Relaxed structures: R-3c LaCuO3(11-20) on P213 CoSi(110)

2 cells of LaCuO3(11-20) on 3 of CoSi(110), with [2-201] along [1-11]; the film is strained by −0.1% and −2.0% in the plane and +1.1% along its normal. The learned potential PET-MAD placed the film on the substrate, for up to three pairs of terminations. DFT then relaxed up to 6 Å on each side of the interface, with the rest of the substrate held and the rest of the film rigid, and the same atoms of each slab alone.

The interface (48 Co, 20 Cu, 20 La, 60 O and 48 Si atoms), relaxed in r2SCAN+rVV10:
196
Lattice="4.3759 6.1884 0 -8.7518 6.1884 0 0 0 40.32" pbc="T T F"
Si -6.101 6.063 6.941
Si -1.725 6.063 6.941
Si 2.651 6.063 6.941
Si -2.636 3.649 7.499
Si 1.74 3.649 7.499
Co -3.891 5.526 7.515
Co 0.485 5.526 7.515
Si -2.636 9.838 7.499
Co -3.891 11.714 7.515
Co -0.487 3.165 8.157
Co -4.863 9.353 8.157
Co -0.487 9.353 8.157
Co -7.006 7.715 8.329
Co -2.63 7.715 8.329
Co 1.746 7.715 8.329
Si -0.402 1.011 8.834
Si -4.778 7.2 8.834
Si -0.402 7.2 8.834
Co -6.1 5.308 9.075
Co -1.724 5.308 9.075
Co 2.652 5.308 9.075
Si -3.966 4.651 9.587
Si 0.41 4.651 9.587
Si -3.966 10.839 9.587
Si -1.781 3.07 9.95
Si -6.157 9.258 9.95
Si -1.781 9.258 9.95
Co 0.465 2.43 10.547
Si -6.975 6.781 10.523
Si -2.599 6.781 10.523
Si 1.777 6.781 10.523
Co -3.911 8.618 10.547
Co 0.465 8.618 10.547
Co -4.842 6.191 11.195
Co -0.467 6.191 11.195
Co 3.909 6.191 11.195
Co -2.65 4.641 11.443
Co 1.726 4.641 11.443
Co -2.649 10.829 11.443
Co -1.725 2.203 12.081
Si -4.786 4.063 12.069
Si -0.41 4.063 12.069
Co -6.1 8.391 12.081
Co -1.724 8.391 12.081
Si -4.786 10.252 12.069
Si 0.41 1.547 12.646
Si -3.966 7.736 12.646
Si 0.41 7.736 12.646
Si -6.154 6.188 13.033
Si -1.778 6.188 13.033
Si 2.598 6.188 13.033
Si -2.601 3.672 13.635
Si 1.781 3.674 13.629
Co -3.906 5.535 13.618
Co 0.46 5.541 13.619
Si -2.593 9.856 13.636
Co -3.909 11.72 13.615
Co -0.456 3.095 14.254
Co -4.818 9.287 14.283
Co -0.453 9.278 14.276
Co -7.029 7.742 14.503
Co -2.653 7.74 14.533
Co 1.717 7.738 14.513
Co -6.089 5.3 15.13
Co 2.667 5.296 15.138
Si -0.411 0.966 15.151
Co -1.736 5.287 15.2
Si -0.417 7.15 15.158
Si -4.773 7.173 15.168
Si 0.425 4.662 15.748
Si -3.972 4.643 15.767
Si -3.963 10.843 15.765
Si -1.767 3.118 16.109
Si -6.136 9.298 16.123
Si -1.768 9.272 16.152
Co 0.478 2.441 16.644
Co 0.476 8.625 16.694
Si -6.975 6.71 16.756
Si 1.819 6.725 16.776
Si -2.557 6.751 16.81
Co -3.887 8.614 16.834
Co -4.821 6.199 17.259
Co -0.435 6.173 17.339
Co 3.921 6.203 17.342
Co -2.627 10.787 17.538
Co -2.653 4.603 17.64
Co 1.717 4.582 17.561
Co -1.639 2.294 18.1
Co -6.176 8.344 18.101
Co -1.6 8.449 18.274
Si -4.82 4.212 18.421
Si -4.774 10.354 18.427
Si -0.351 4.254 18.592
Si 0.402 1.577 18.705
Si 0.391 7.66 18.695
Si -4.155 7.529 18.875
O -3.61 4.5 19.544
O -2.787 7.766 19.77
O 1.496 7.835 19.892
O -5.4 7.604 19.963
O -4.64 10.224 20.07
O -0.249 4.413 20.223
O 0.445 1.613 20.336
Cu -5.336 6.119 21.22
Cu 1.658 6.485 21.219
Cu -0.964 2.654 21.251
Cu -3.289 9.033 21.251
La -1.954 5.902 21.44
La -6.529 9.211 21.557
La -0.056 9.284 21.578
O -1.992 10.684 21.628
La -3.989 11.985 21.652
O -2.136 3.597 22.344
O 0.096 6.837 22.427
O 2.308 5.286 22.456
O -4.008 5.5 22.567
O -2.224 8.1 22.564
O -6.305 7.078 22.696
O -4.363 9.647 22.726
O 0.108 2.353 22.847
O 0.034 9.225 23.918
Cu -0.931 7.566 24.02
O -4.163 12.18 23.962
Cu -3.124 4.496 24.053
Cu -7.519 7.631 24.137
Cu -5.31 10.684 24.125
La -2.002 1.44 24.227
O -1.89 5.922 24.197
La -4.204 7.574 24.17
La 0.184 4.533 24.273
O -6.492 9.245 24.311
La -2.027 10.677 24.308
O 0.336 6.939 25.392
O 0.013 2.046 25.485
O -2.157 3.584 25.471
O -4.327 5.217 25.465
O 2.468 5.425 25.504
O -6.514 6.727 25.537
O -1.933 8.422 25.506
O -4.071 9.995 25.488
O 0.165 4.498 26.614
O -4.211 7.592 26.614
Cu -0.927 2.95 26.891
Cu -5.303 6.044 26.891
La -2.022 6.041 26.876
Cu 1.261 6.044 26.892
La -6.398 9.135 26.876
Cu -3.115 9.138 26.892
La 0.166 9.136 26.908
La -4.21 12.23 26.908
O 2.351 7.594 27.168
O -2.025 10.688 27.168
O 0.368 2.252 28.156
O -4.008 5.346 28.156
O -0.037 6.741 28.155
O -4.413 9.835 28.155
O 2.179 5.177 28.298
O -2.197 8.271 28.298
O -1.797 3.836 28.41
O -6.172 6.93 28.41
O 0.243 9.097 29.384
O -4.133 12.192 29.384
Cu -3.08 4.496 29.633
Cu -7.456 7.591 29.633
Cu -0.917 7.597 29.613
Cu -5.293 10.692 29.613
La 0.178 4.513 29.699
La -4.198 7.607 29.699
La 2.332 7.617 29.663
La -2.044 10.711 29.663
O -2.023 6.067 29.901
O -6.399 9.161 29.901
O 0.012 2.103 30.771
O -4.364 5.197 30.771
O 2.466 5.438 30.855
O -1.91 8.532 30.855
O 0.273 6.913 31.155
O -4.103 10.007 31.155
O -2.132 3.656 31.252
O -6.508 6.75 31.252
O 0.104 4.556 32.237
O -4.272 7.651 32.237
Cu -0.88 2.9 32.447
Cu -5.256 5.994 32.447
Cu 1.352 6.025 32.444
La -2.078 6.101 32.37
Cu -3.024 9.119 32.444
La -6.454 9.195 32.37
La 0.092 9.202 32.413
La -4.284 12.296 32.413
O 2.206 7.709 32.678
O -2.17 10.804 32.678
O 0.478 2.02 33.4
O 2.618 5.047 33.439
O -3.898 5.114 33.4
O -1.758 8.141 33.439

The strained slab of R-3c LaCuO3(11-20) alone (20 Cu, 20 La and 60 O atoms), relaxed in r2SCAN+rVV10:
100
Lattice="4.3759 6.1884 0 -8.7518 6.1884 0 0 0 26.88" pbc="T T F"
O 0.504 1.965 6.868
O -3.872 5.059 6.868
O 2.705 5.069 6.897
O -1.671 8.163 6.897
Cu -0.757 2.891 7.846
O 0.07 4.599 7.771
Cu -5.133 5.986 7.846
Cu 1.397 5.958 7.844
O -4.307 7.694 7.767
Cu -2.979 9.052 7.844
La -4.197 2.981 7.939
La -8.572 6.075 7.939
La -2.009 6.073 7.95
La -6.385 9.168 7.95
O -1.938 1.379 8.046
O -6.314 4.474 8.047
O 0.206 6.79 9.039
O -4.171 9.884 9.039
O -1.911 3.716 9.104
O -6.286 6.81 9.104
O 0.354 2.322 9.478
O 2.278 5.132 9.542
O -4.021 5.417 9.478
O -2.098 8.225 9.542
O -4.226 2.994 10.423
O -8.601 6.087 10.423
La -1.954 1.401 10.593
La -6.33 4.495 10.594
Cu -3.048 4.471 10.705
La 0.205 4.495 10.656
Cu -7.424 7.565 10.705
La -4.171 7.59 10.657
Cu -0.838 7.572 10.703
Cu -5.214 10.666 10.703
O -1.839 5.947 10.916
O -6.216 9.041 10.916
O 0.445 6.946 11.924
O -3.93 10.04 11.924
O 0.104 2.064 12.077
O -2.128 3.535 12.061
O -4.271 5.158 12.077
O -6.504 6.629 12.061
O 2.557 5.312 12.205
O -1.819 8.406 12.205
O 0.222 4.482 13.156
O -4.154 7.576 13.156
Cu -0.87 2.933 13.433
Cu -5.246 6.027 13.433
La -1.966 6.025 13.418
Cu 1.318 6.028 13.434
La -6.341 9.119 13.418
Cu -3.058 9.122 13.434
La 0.223 9.12 13.449
La -4.153 12.214 13.449
O 2.408 7.577 13.709
O -1.968 10.671 13.709
O 0.425 2.236 14.697
O -3.951 5.33 14.697
O 0.02 6.725 14.697
O -4.356 9.819 14.697
O 2.236 5.161 14.84
O -2.14 8.255 14.84
O -1.74 3.82 14.951
O -6.115 6.914 14.951
O -4.076 2.892 15.925
O -8.452 5.987 15.925
La -1.987 1.412 16.204
La -6.363 4.506 16.204
Cu -3.023 4.48 16.174
La 0.235 4.497 16.241
Cu -7.399 7.574 16.174
La -4.141 7.591 16.241
Cu -0.86 7.581 16.154
Cu -5.236 10.675 16.154
O -1.966 6.051 16.442
O -6.342 9.145 16.442
O 0.069 2.087 17.312
O -4.307 5.181 17.312
O 2.523 5.422 17.396
O -1.853 8.516 17.396
O 0.33 6.896 17.696
O -4.046 9.99 17.696
O -2.075 3.639 17.794
O -6.451 6.733 17.794
O 0.161 4.54 18.779
O -4.215 7.634 18.779
La -2.021 6.084 18.911
La -6.397 9.178 18.911
Cu -0.823 2.884 18.988
La -4.227 2.997 18.954
Cu -5.199 5.978 18.988
Cu 1.409 6.009 18.985
La -8.603 6.091 18.954
Cu -2.967 9.103 18.985
O -2.113 1.504 19.219
O -6.489 4.599 19.219
O 0.535 2.003 19.942
O -3.841 5.098 19.942
O 2.675 5.03 19.981
O -1.701 8.124 19.981

The interface (48 Co, 20 Cu, 20 La, 60 O and 48 Si atoms), relaxed in r2SCAN+rVV10:
196
Lattice="4.3759 6.1884 0 -8.7518 6.1884 0 0 0 40.32" pbc="T T F"
Si -6.101 6.063 7.005
Si -1.725 6.063 7.005
Si 2.651 6.063 7.005
Si -2.636 3.649 7.563
Si 1.74 3.649 7.563
Co -3.891 5.526 7.579
Co 0.485 5.526 7.579
Si -2.636 9.838 7.563
Co -3.891 11.714 7.579
Co -0.487 3.165 8.222
Co -4.863 9.353 8.222
Co -0.487 9.353 8.222
Co -7.006 7.715 8.393
Co -2.63 7.715 8.393
Co 1.746 7.715 8.393
Si -0.402 1.011 8.898
Si -4.778 7.2 8.898
Si -0.402 7.2 8.898
Co -6.1 5.308 9.14
Co -1.724 5.308 9.14
Co 2.652 5.308 9.14
Si -3.966 4.651 9.651
Si 0.41 4.651 9.651
Si -3.966 10.839 9.651
Si -1.781 3.07 10.015
Si -6.157 9.258 10.015
Si -1.781 9.258 10.015
Co 0.465 2.43 10.611
Si -6.975 6.781 10.587
Si -2.599 6.781 10.587
Si 1.777 6.781 10.587
Co -3.911 8.618 10.611
Co 0.465 8.618 10.611
Co -4.842 6.191 11.259
Co -0.467 6.191 11.259
Co 3.909 6.191 11.259
Co -2.65 4.641 11.507
Co 1.726 4.641 11.507
Co -2.649 10.829 11.507
Co -1.725 2.203 12.145
Si -4.786 4.063 12.133
Si -0.41 4.063 12.133
Co -6.1 8.391 12.145
Co -1.724 8.391 12.145
Si -4.786 10.252 12.133
Si 0.41 1.547 12.71
Si -3.966 7.736 12.71
Si 0.41 7.736 12.71
Si -6.154 6.188 13.098
Si -1.778 6.188 13.098
Si 2.598 6.188 13.098
Si -2.594 3.668 13.701
Si 1.771 3.674 13.703
Co -3.903 5.527 13.682
Co 0.468 5.535 13.696
Si -2.6 9.859 13.685
Co -3.925 11.73 13.676
Co -0.457 3.096 14.335
Co -4.839 9.277 14.327
Co -0.449 9.277 14.33
Co -7.035 7.74 14.569
Co -2.654 7.738 14.569
Co 1.718 7.741 14.587
Si -0.431 0.967 15.212
Co -6.085 5.281 15.18
Co -1.715 5.291 15.227
Si -4.786 7.147 15.203
Si -0.403 7.157 15.242
Co 2.626 5.288 15.274
Si -3.957 4.625 15.835
Si -3.968 10.836 15.779
Si 0.402 4.652 15.859
Si -1.787 3.123 16.212
Si -6.139 9.301 16.197
Si -1.762 9.289 16.172
Co 0.492 2.428 16.719
Co -3.902 8.598 16.746
Si -6.945 6.717 16.788
Si -2.592 6.697 16.817
Co 0.495 8.577 16.816
Si 1.81 6.744 16.903
Co -4.855 6.154 17.352
Co -0.451 6.23 17.417
Co 3.94 6.16 17.397
Co -2.723 10.766 17.57
Co -2.741 4.585 17.708
Co 1.734 4.603 17.729
Co -6.026 8.441 18.232
Co -1.68 8.425 18.168
Co -1.533 2.303 18.269
Si -0.445 4.249 18.508
Si -5.012 4.265 18.628
Si -4.734 10.384 18.612
Si 0.427 1.449 18.721
Si -4.095 7.643 18.756
Si 0.181 7.598 19.101
O 0.806 4.433 19.615
O 1.748 7.878 19.674
O -2.867 7.605 19.796
O -7.178 7.84 19.876
O -5.671 4.69 20.124
O -4.554 10.453 20.255
O -0.327 7.431 20.694
Cu -5.56 8.629 20.91
Cu -7.3 5.785 20.966
Cu -1.075 5.773 21.181
Cu -3.288 2.695 21.254
La 2.311 5.731 21.418
O -2.105 4.252 21.513
La -0.073 2.836 21.57
La -4.057 5.752 21.616
La -2.183 8.989 21.638
O 0.076 0.456 21.975
O -4.36 8.063 22.329
O 2.249 3.406 22.463
O -4.393 3.405 22.614
O 0.264 5.195 22.573
O -2.257 1.682 22.698
O -6.627 5.103 22.734
O -1.986 6.706 22.785
O -0.031 2.721 23.899
Cu -0.994 1.112 24.017
Cu 1.18 4.235 24.015
O -4.254 5.791 23.953
Cu -5.408 4.281 24.09
La 0.096 7.321 24.143
La -6.465 7.36 24.095
Cu -3.223 7.364 24.093
La -2.115 4.248 24.233
O 2.439 5.694 24.154
O -2.205 8.95 24.209
La -4.307 10.442 24.222
O 0.286 0.439 25.231
O -4.486 8.067 25.316
O -4.153 3.524 25.357
O -0.04 4.992 25.353
O 2.108 3.362 25.475
O -1.985 1.98 25.597
O -6.337 5.112 25.564
O -2.243 6.498 25.587
O 0.076 7.343 26.569
O -4.3 10.438 26.569
Cu -3.208 2.703 26.847
Cu -7.584 5.798 26.847
Cu -1.02 5.798 26.848
La 2.263 5.8 26.831
Cu -5.396 8.892 26.848
La -2.113 8.895 26.831
La 0.075 2.705 26.863
La -4.301 5.8 26.863
O -2.111 4.248 27.123
O -6.486 7.342 27.123
O -0.127 0.307 28.111
O -4.503 3.401 28.111
O 0.278 5.1 28.111
O -4.098 8.195 28.111
O -2.318 1.853 28.384
O 2.468 3.55 28.387
O -6.694 4.947 28.384
O -1.908 6.644 28.387
O 0.076 2.703 29.352
O -4.3 5.797 29.352
Cu -1.037 1.165 29.602
Cu 1.184 4.24 29.6
Cu -5.413 4.26 29.602
La -2.114 4.252 29.609
La -6.49 7.346 29.609
Cu -3.192 7.334 29.6
La 0.074 7.345 29.669
La -4.301 10.439 29.669
O 2.267 5.794 29.872
O -2.109 8.888 29.872
O 0.239 0.448 30.727
O -4.137 3.542 30.727
O -0.087 4.964 30.723
O -4.463 8.058 30.723
O -1.987 2.022 31.278
O 2.133 3.382 31.285
O -6.363 5.116 31.278
O -2.243 6.476 31.285
O 0.081 7.339 32.199
O -4.294 10.433 32.199
La 2.258 5.795 32.333
La -2.118 8.889 32.333
La 0.071 2.701 32.44
Cu -3.301 2.799 32.413
Cu -0.929 5.698 32.419
La -4.305 5.795 32.44
Cu -7.677 5.893 32.413
Cu -5.305 8.793 32.419
O -2.107 4.242 32.706
O -6.483 7.336 32.706
O -0.278 0.556 33.39
O -4.654 3.65 33.39
O 0.424 4.845 33.393
O -3.952 7.939 33.393

The strained slab of R-3c LaCuO3(11-20) alone (20 Cu, 20 La and 60 O atoms), relaxed in r2SCAN+rVV10:
100
Lattice="4.3759 6.1884 0 -8.7518 6.1884 0 0 0 26.88" pbc="T T F"
O -1.779 1.757 6.893
O 1.955 3.633 6.892
O -6.157 4.851 6.892
O -2.423 6.726 6.892
O 0.076 7.35 7.664
O -4.3 10.445 7.68
Cu -3.1 2.611 7.866
Cu -7.476 5.707 7.865
La 2.282 5.792 7.86
Cu -1.097 5.879 7.864
La -2.096 8.885 7.858
Cu -5.473 8.972 7.864
La 0.088 2.7 7.966
La -4.29 5.793 7.966
O -2.091 4.239 8.081
O -6.466 7.333 8.079
O -0.024 0.326 9.007
O -4.402 3.416 9.007
O 0.211 5.087 9.006
O -4.166 8.178 9.006
O -2.245 1.891 9.567
O 2.413 3.493 9.567
O -6.62 4.987 9.566
O -1.961 6.589 9.567
O 0.079 2.704 10.455
O -4.295 5.796 10.454
La -2.103 4.243 10.608
La -6.479 7.338 10.608
Cu -0.991 1.144 10.694
Cu -5.367 4.238 10.694
Cu 1.164 4.252 10.694
Cu -3.212 7.346 10.694
La 0.085 7.337 10.659
La -4.291 10.431 10.656
O 2.281 5.788 10.898
O -2.097 8.883 10.899
O 0.296 0.431 11.89
O -4.08 3.525 11.89
O -0.122 4.971 11.889
O -4.499 8.065 11.889
O -1.903 1.959 12.235
O 2.07 3.434 12.236
O -6.278 5.054 12.235
O -2.305 6.529 12.235
O 0.086 7.338 13.148
O -4.29 10.432 13.148
Cu -3.198 2.698 13.426
La 0.086 2.7 13.442
Cu -7.574 5.792 13.426
La -4.29 5.794 13.442
Cu -1.01 5.792 13.427
La 2.274 5.795 13.41
Cu -5.386 8.886 13.427
La -2.102 8.889 13.41
O -2.1 4.242 13.702
O -6.476 7.337 13.702
O -0.117 0.301 14.69
O -4.493 3.396 14.69
O 0.289 5.095 14.69
O -4.087 8.189 14.69
O -2.308 1.847 14.963
O 2.478 3.544 14.966
O -6.684 4.941 14.963
O -1.898 6.638 14.966
O 0.087 2.697 15.931
O -4.289 5.792 15.931
Cu -1.026 1.16 16.181
La -2.103 4.246 16.188
Cu 1.194 4.234 16.179
Cu -5.402 4.254 16.181
La -6.479 7.341 16.188
Cu -3.182 7.329 16.179
La 0.085 7.339 16.248
La -4.291 10.434 16.248
O 2.277 5.789 16.451
O -2.099 8.883 16.451
O 0.249 0.442 17.306
O -4.127 3.537 17.306
O -0.077 4.958 17.302
O -4.453 8.052 17.302
O -1.977 2.016 17.857
O 2.144 3.376 17.864
O -6.353 5.11 17.857
O -2.232 6.47 17.864
O 0.092 7.333 18.778
O -4.284 10.428 18.778
La 2.268 5.789 18.912
La -2.108 8.883 18.912
La 0.081 2.695 19.019
Cu -3.291 2.793 18.992
Cu -0.918 5.693 18.997
La -4.295 5.789 19.019
Cu -7.666 5.887 18.992
Cu -5.294 8.787 18.997
O -2.097 4.237 19.285
O -6.472 7.331 19.285
O -0.268 0.551 19.969
O -4.644 3.645 19.969
O 0.435 4.839 19.972
O -3.941 7.933 19.972
